Relaxed structures: P63mc ZnO(11-20) on F-43m GaP(100)

1 cell of ZnO(11-20) on 2 of GaP(100), with [1-100] along [001]; the film is strained by +4.5% and −2.9% in the plane and −0.5% along its normal. The learned potential PET-MAD placed the film on the substrate, for up to three pairs of terminations. DFT then relaxed up to 6 Å on each side of the interface, with the rest of the substrate held and the rest of the film rigid, and the same atoms of each slab alone.

The interface (14 Ga, 28 O, 14 P and 28 Zn atoms), relaxed in r2SCAN+rVV10:
84
Lattice="3.8427 3.8427 0 -3.8427 3.8427 0 0 0 53.76" pbc="T T F"
Ga 1.922 1.923 7.096
P -1.916 3.591 7.227
P 1.925 4.096 7.227
Ga -3.838 3.842 8.674
Ga 0.003 3.841 8.675
P 0.007 1.92 10.059
P -0.002 5.763 10.057
Ga -1.92 1.922 11.406
Ga -1.917 5.763 11.413
P -1.921 3.843 12.767
P 1.921 3.843 12.767
Ga 0 0 14.126
Ga 0 3.843 14.126
P 0 1.921 15.484
P 0 5.764 15.484
Ga -1.921 1.921 16.843
Ga 1.921 1.921 16.843
P -1.921 3.843 18.201
P 1.921 3.843 18.201
Ga 0.006 0.036 19.557
Ga -0.005 3.817 19.555
P 0.009 5.769 20.859
P -0.01 1.929 20.964
Ga -1.848 5.748 22.252
Ga 1.842 5.689 22.297
P -2.016 3.851 23.584
P 2.112 3.811 23.711
Ga 0.012 3.294 24.396
O -0.134 2 25.768
Zn -2.822 4.128 25.768
Zn 1.897 4.949 25.875
O 0.434 6.146 25.983
O 1.713 3.761 27.438
O -1.645 4.337 27.38
Zn -0.812 6.124 27.415
Zn -0.134 3.066 27.485
O -0.273 1.847 29.011
Zn -2.756 4.233 29.006
Zn 1.751 4.918 29.04
O 0.317 6.267 29.066
Zn -0.189 2.976 30.634
O 1.625 3.749 30.63
O -1.612 4.355 30.621
Zn -0.838 6.171 30.636
O -0.302 1.824 32.231
Zn -2.745 4.255 32.231
Zn 1.726 4.885 32.231
O 0.318 6.285 32.231
Zn -0.195 2.963 33.839
O 1.62 3.745 33.838
O -1.603 4.364 33.838
Zn -0.824 6.176 33.838
O -0.302 1.824 35.446
Zn -2.745 4.255 35.445
Zn 1.726 4.885 35.446
O 0.318 6.285 35.446
Zn -0.195 2.963 37.053
O 1.62 3.745 37.053
O -1.603 4.364 37.053
Zn -0.824 6.176 37.053
O -0.302 1.824 38.66
Zn -2.745 4.255 38.66
Zn 1.726 4.885 38.66
O 0.318 6.285 38.66
Zn -0.195 2.963 40.267
O 1.62 3.745 40.267
O -1.603 4.364 40.267
Zn -0.824 6.176 40.267
O -0.302 1.824 41.875
Zn -2.745 4.255 41.874
Zn 1.726 4.885 41.875
O 0.318 6.285 41.874
Zn -0.19 2.986 43.453
O 1.626 3.764 43.488
O -1.622 4.359 43.488
Zn -0.845 6.173 43.453
O -0.28 1.845 45.081
Zn -2.784 4.226 45.124
Zn 1.759 4.926 45.123
O 0.299 6.266 45.081
Zn -0.142 3.251 46.436
Zn -1.104 6.127 46.44
O 1.645 3.761 46.673
O -1.618 4.342 46.675

The strained slab of P63mc ZnO(11-20) alone (28 O and 28 Zn atoms), relaxed in r2SCAN+rVV10:
56
Lattice="3.8427 3.8427 0 -3.8427 3.8427 0 0 0 34.56" pbc="T T F"
O -0.259 1.823 6.858
O 0.324 6.247 6.858
Zn -3.006 4.189 7.093
Zn 1.799 5.154 7.096
Zn -0.143 2.989 8.407
Zn -0.844 6.129 8.406
O 1.662 3.75 8.451
O -1.606 4.328 8.452
O -0.278 1.827 10.044
O 0.317 6.265 10.045
Zn -2.749 4.236 10.079
Zn 1.751 4.891 10.079
Zn -0.176 2.952 11.655
O 1.639 3.729 11.659
O -1.587 4.348 11.66
Zn -0.81 6.16 11.653
O -0.288 1.81 13.258
Zn -2.732 4.242 13.258
Zn 1.74 4.871 13.258
O 0.332 6.272 13.258
Zn -0.181 2.95 14.865
O 1.633 3.732 14.865
O -1.589 4.35 14.865
Zn -0.81 6.163 14.865
O -0.288 1.81 16.473
Zn -2.732 4.242 16.472
Zn 1.74 4.871 16.473
O 0.332 6.272 16.473
Zn -0.181 2.95 18.08
O 1.633 3.732 18.08
O -1.589 4.35 18.08
Zn -0.81 6.163 18.079
O -0.288 1.81 19.687
Zn -2.732 4.242 19.687
Zn 1.74 4.871 19.687
O 0.332 6.272 19.687
Zn -0.181 2.95 21.295
O 1.633 3.732 21.294
O -1.589 4.35 21.294
Zn -0.81 6.163 21.294
O -0.288 1.81 22.902
Zn -2.732 4.242 22.901
Zn 1.74 4.871 22.902
O 0.332 6.272 22.901
Zn -0.176 2.973 24.48
O 1.639 3.75 24.515
O -1.608 4.346 24.515
Zn -0.831 6.16 24.48
O -0.267 1.832 26.108
O 0.312 6.253 26.108
Zn -2.77 4.213 26.151
Zn 1.773 4.913 26.15
Zn -0.128 3.237 27.463
Zn -1.09 6.113 27.467
O 1.658 3.748 27.7
O -1.605 4.329 27.702

The interface (14 Ga, 28 O, 14 P and 28 Zn atoms), relaxed in r2SCAN+rVV10:
84
Lattice="3.8427 3.8427 0 -3.8427 3.8427 0 0 0 56" pbc="T T F"
P -1.919 3.831 7.599
Ga -3.376 3.841 9.292
Ga -0.467 3.842 9.297
P 0.002 1.92 10.574
P 0 5.765 10.574
Ga 1.923 1.947 11.954
Ga 1.922 5.737 11.953
P -1.922 3.842 13.297
P 1.921 3.842 13.323
Ga 0 0 14.663
Ga 0 3.843 14.663
P 0 1.921 16.021
P 0 5.764 16.021
Ga -1.921 1.921 17.38
Ga 1.921 1.921 17.38
P -1.921 3.843 18.739
P 1.921 3.843 18.739
Ga 0 0 20.097
Ga 0 3.843 20.097
P 0 1.903 21.431
P -0.005 5.786 21.473
Ga -1.893 1.934 22.806
Ga 1.886 1.907 22.817
P 1.791 3.851 24.138
P -1.796 3.839 24.195
Ga -0.019 7.579 25.214
Ga 0.056 4.024 25.829
O -0.128 6.051 26.357
P -0.03 1.6 26.702
Zn 2.051 2.553 27.412
Zn 1.643 5.912 27.488
O 0.835 4.145 27.648
Zn 0.15 1.276 29.107
O -1.419 2.615 29.215
Zn -0.437 4.297 29.187
O -1.755 5.748 29.252
O 0.009 0.157 30.698
Zn -2.51 2.519 30.805
Zn 2.074 3.152 30.761
O 0.648 4.508 30.805
Zn 0.106 1.253 32.357
O 1.928 2.014 32.371
O -1.317 2.63 32.371
Zn -0.537 4.437 32.375
O -0.009 0.103 33.967
Zn -2.453 2.534 33.967
Zn 2.019 3.164 33.968
O 0.611 4.564 33.967
Zn 0.097 1.243 35.575
O 1.912 2.025 35.575
O -1.311 2.643 35.575
Zn -0.532 4.456 35.574
O -0.009 0.103 37.182
Zn -2.453 2.534 37.182
Zn 2.019 3.164 37.182
O 0.611 4.564 37.182
Zn 0.097 1.243 38.789
O 1.912 2.025 38.789
O -1.311 2.643 38.789
Zn -0.532 4.456 38.789
O -0.009 0.103 40.397
Zn -2.453 2.534 40.396
Zn 2.019 3.164 40.397
O 0.611 4.564 40.396
Zn 0.097 1.243 42.004
O 1.912 2.025 42.004
O -1.311 2.643 42.004
Zn -0.532 4.456 42.003
O -0.009 0.103 43.611
Zn -2.453 2.534 43.611
Zn 2.019 3.164 43.611
O 0.611 4.564 43.611
Zn 0.103 1.266 45.189
O 1.918 2.043 45.224
O -1.33 2.639 45.225
Zn -0.553 4.452 45.19
O 0.012 0.125 46.818
O 0.591 4.546 46.818
Zn -2.492 2.506 46.861
Zn 2.051 3.206 46.86
Zn 0.15 1.53 48.172
Zn -0.812 4.406 48.176
O 1.937 2.041 48.41
O -1.326 2.622 48.411
